Relaxed point defects in CdZn2O3 (Cc)

Each is one defect in a periodic cell, named by the atoms that it adds and removes. Nearby atoms may have rearranged, and its site needn't be the most stable one. Unless it was free, the lattice is the bulk crystal's, which may come from another functional.

Li in place of one Zn atom (Cd12LiO36Zn23, charge +1), loosely relaxed in r2SCAN:
72
Lattice="-6.8117 -5.0406 -5.4271 -6.8117 5.0406 -5.4271 3.6598 0 -10.8236" pbc="T T T"
Zn -8.017 0.829 -18.923
O -4.517 -1.468 -16.983
O -8.071 0.794 -16.945
O -4.936 2.661 -16.91
Cd -3.183 -4.143 -16.222
Zn -5.971 -2.717 -16.239
Zn -8.916 -0.845 -16.206
Cd -6.078 0.999 -16.202
Zn -3.089 2.5 -16.155
Li -3.111 -0.538 -16.04
O -5.878 -2.713 -14.282
O -9.057 -0.793 -14.239
O -3.295 -0.77 -14.191
O -3.029 2.402 -14.173
O -3.051 -4.002 -14.063
O -5.943 0.967 -14.073
Cd -6.962 -0.93 -13.604
Zn -4.061 -2.407 -13.503
Cd -1.246 -0.864 -13.529
Zn -9.861 0.855 -13.501
Zn -4.061 0.859 -13.479
Zn -6.962 2.57 -13.502
Zn -1.188 2.589 -13.481
Cd -4.079 4.212 -13.512
O 1.581 0.697 -11.579
O -3.941 -2.372 -11.501
O -9.89 0.817 -11.512
O -4.157 0.847 -11.502
O -6.817 2.684 -11.535
O -0.953 2.743 -11.495
O -6.802 -1.049 -11.426
O -1.104 -1.019 -11.342
O -3.972 4.082 -11.33
Zn -7.891 -2.605 -10.927
Cd -7.731 0.813 -10.869
Cd -2.058 0.904 -10.855
Cd -4.994 -4.142 -10.756
Zn -2.124 -2.589 -10.787
Zn 0.761 -0.88 -10.793
Zn -10.747 -0.834 -10.808
Zn -4.949 -0.822 -10.813
Zn -4.979 2.488 -10.79
O -7.853 -2.727 -8.973
O -1.979 -2.698 -8.806
O -10.859 -0.803 -8.83
O -5.131 -0.798 -8.827
O 0.671 -0.846 -8.826
O -4.885 2.371 -8.82
O -7.777 0.985 -8.681
O -2.013 1.005 -8.664
O -4.952 -3.954 -8.536
Zn -6.079 -2.391 -8.231
Cd -8.784 -0.881 -8.234
Cd -3.038 -0.872 -8.167
Zn -0.134 0.815 -8.129
Zn -3.053 2.578 -8.112
Cd -5.9 4.176 -8.112
Zn -5.911 0.856 -8.04
Zn -8.705 2.584 -8.048
O -6.79 -2.096 -6.305
O -0.212 0.799 -6.162
O -5.977 0.907 -6.11
O -2.915 2.713 -6.144
O -2.932 -0.983 -5.965
O -5.805 4.125 -5.927
Zn -1.021 -0.814 -5.413
Cd -3.941 0.905 -5.404
Zn -3.47 -2.607 -5.174
O -1.154 -0.837 -3.445
O -3.774 -2.678 -3.3
O -3.871 0.995 -3.223
Zn -1.994 0.801 -2.719

Li in place of one Zn atom (Cd24LiO72Zn47, charge -1), relaxed in r2SCAN:
144
Lattice="10.4715 -5.0406 -5.3964 -4.9819 5.0406 -10.8389 7.591 10.0811 -5.4015" pbc="T T T"
O 10.082 9.249 -19.633
Zn 9.284 7.618 -18.887
Cd 12.173 9.254 -18.937
Zn 9.295 10.931 -18.916
O 6.538 2.708 -16.933
O 6.287 5.858 -16.943
O 12.048 5.861 -16.924
O 9.402 7.72 -16.904
O 9.169 10.893 -16.93
O 6.53 12.786 -16.916
O 9.374 4.044 -16.754
O 6.49 9.082 -16.751
O 12.243 9.083 -16.743
Cd 5.471 0.929 -16.173
Zn 8.359 2.462 -16.185
Zn 5.469 4.206 -16.174
Cd 8.353 5.911 -16.207
Zn 5.485 7.493 -16.187
Zn 11.24 7.507 -16.184
Zn 8.366 9.253 -16.199
Cd 5.493 10.968 -16.243
O 2.735 2.321 -14.238
O 8.511 2.343 -14.208
O 5.355 4.233 -14.244
O 11.144 4.231 -14.215
O 5.615 7.393 -14.207
O 11.374 7.376 -14.201
O 2.492 9.277 -14.236
O 8.258 9.252 -14.221
O 2.729 12.442 -14.212
O 2.693 6.053 -14.058
O -0.185 11.074 -14.068
O 5.578 11.085 -14.055
O 5.588 1.013 -14.027
O 8.443 6.004 -14.024
O 14.227 6.045 -14.047
Zn 7.426 0.838 -13.494
Li 4.58 2.583 -13.491
Zn 10.329 2.588 -13.48
Cd 1.768 4.12 -13.549
Cd 7.376 4.109 -13.521
Cd 13.223 4.169 -13.515
Zn 4.572 5.839 -13.506
Zn 10.313 5.868 -13.478
Zn 16.099 5.878 -13.48
Zn 1.691 7.628 -13.496
Zn 7.451 7.603 -13.482
Zn 13.21 7.624 -13.477
Cd 4.574 9.201 -13.537
Cd 10.347 9.206 -13.54
Zn 1.685 10.927 -13.502
Zn 7.451 10.908 -13.502
Zn 4.565 12.673 -13.495
O 7.36 0.813 -11.508
O 4.729 2.724 -11.491
O 10.481 2.703 -11.498
O -1.298 5.863 -11.538
O 4.46 5.879 -11.523
O 10.236 5.864 -11.501
O 15.99 5.855 -11.518
O 1.822 7.75 -11.512
O 7.588 7.736 -11.498
O 13.351 7.741 -11.504
O 7.348 10.899 -11.526
O 4.707 12.784 -11.512
O 7.567 4.038 -11.334
O 13.313 4.049 -11.331
O 1.785 4.053 -11.348
O 4.664 9.098 -11.348
O 10.436 9.085 -11.346
Cd 3.688 0.935 -10.894
Zn 6.523 -0.823 -10.795
Cd 9.432 0.89 -10.826
Zn 0.784 2.464 -10.799
Zn 6.52 2.46 -10.789
Zn 12.309 2.464 -10.766
Zn -2.119 4.222 -10.8
Zn 3.674 4.199 -10.813
Zn 9.425 4.213 -10.778
Zn 15.185 4.22 -10.764
Cd 0.784 5.928 -10.843
Cd 6.543 5.911 -10.838
Cd 12.319 5.935 -10.804
Zn 3.657 7.51 -10.786
Zn 9.422 7.508 -10.769
Zn 0.767 9.257 -10.792
Zn 6.537 9.252 -10.792
Cd 3.657 10.977 -10.835
O 9.558 -2.696 -8.808
O 6.427 -0.819 -8.819
O 12.192 -0.82 -8.815
O 0.912 2.341 -8.811
O 6.683 2.339 -8.79
O 12.435 2.338 -8.786
O -2.201 4.226 -8.826
O 3.547 4.236 -8.819
O 9.314 4.228 -8.8
O 3.794 7.397 -8.801
O 9.552 7.4 -8.785
O 6.435 9.268 -8.82
O 3.751 0.996 -8.674
O 0.876 6.051 -8.652
O 9.521 1.001 -8.64
O 6.634 6.038 -8.646
O 12.381 6.03 -8.617
Cd 8.511 -0.88 -8.131
Zn 5.614 0.831 -8.093
Zn 11.385 0.824 -8.069
Zn 2.754 2.58 -8.1
Zn 8.509 2.58 -8.065
Cd 11.395 4.149 -8.1
Cd -0.123 4.165 -8.141
Cd 5.63 4.151 -8.138
Zn 2.744 5.88 -8.092
Zn 8.502 5.878 -8.076
Zn 5.63 7.624 -8.079
Zn 11.396 7.63 -8.063
Cd 8.509 9.216 -8.098
O 5.514 0.818 -6.114
O 2.881 2.697 -6.111
O 8.635 2.698 -6.082
O 2.641 5.862 -6.114
O 8.391 5.869 -6.098
O 5.758 7.741 -6.096
O 8.59 -0.997 -5.955
O -0.037 4.046 -5.953
O 5.718 4.046 -5.945
O 8.583 9.113 -5.917
Zn 4.717 -0.832 -5.369
Cd 1.84 0.883 -5.428
Cd 7.595 0.875 -5.404
Zn -1.049 2.466 -5.39
Zn 4.712 2.462 -5.374
Zn 1.831 4.211 -5.391
Zn 7.584 4.214 -5.372
Cd 4.723 5.927 -5.416
Zn 7.59 7.522 -5.353
Zn 7.599 -2.582 -5.337
O 4.63 -0.816 -3.394
O 4.84 2.351 -3.391
O 1.935 1.001 -3.243
Zn 3.806 0.823 -2.673
Zn 0.915 2.578 -2.667
Cd 3.793 4.157 -2.703
